Relaxed surfaces of Ni3Al4Cu2Ge2 (P-3m1)

Miller indices refer to the conventional cell with roughly a = 4.1 Å, c = 10.0 Å. A slab's termination, or an adsorbate's site, needn't be the most stable one. Unless it was free, the lattice is the bulk crystal's, which may come from another functional.

A (0001) slab (8 Al, 4 Cu, 4 Ge and 6 Ni atoms), relaxed in r2SCAN:
22
Lattice="4.1248 0 0 -2.0624 3.5722 0 0 0 32.3944" pbc="T T F"
Ge 0 2.381 6.997
Cu 2.062 1.191 7.89
Al 0 0 8.661
Ni 0 2.381 9.558
Al 2.062 1.191 10.44
Ni 0 0 11.112
Al 0 2.381 11.976
Ni 2.062 1.191 13.049
Al 0 0 13.544
Cu 0 2.381 14.493
Ge 2.062 1.191 15.412
Ge 0 2.381 16.982
Cu 2.062 1.191 17.901
Al 0 0 18.85
Ni 0 2.381 19.345
Al 2.062 1.191 20.418
Ni 0 0 21.283
Al 0 2.381 21.955
Ni 2.062 1.191 22.836
Al 0 0 23.733
Cu 0 2.381 24.505
Ge 2.062 1.191 25.397
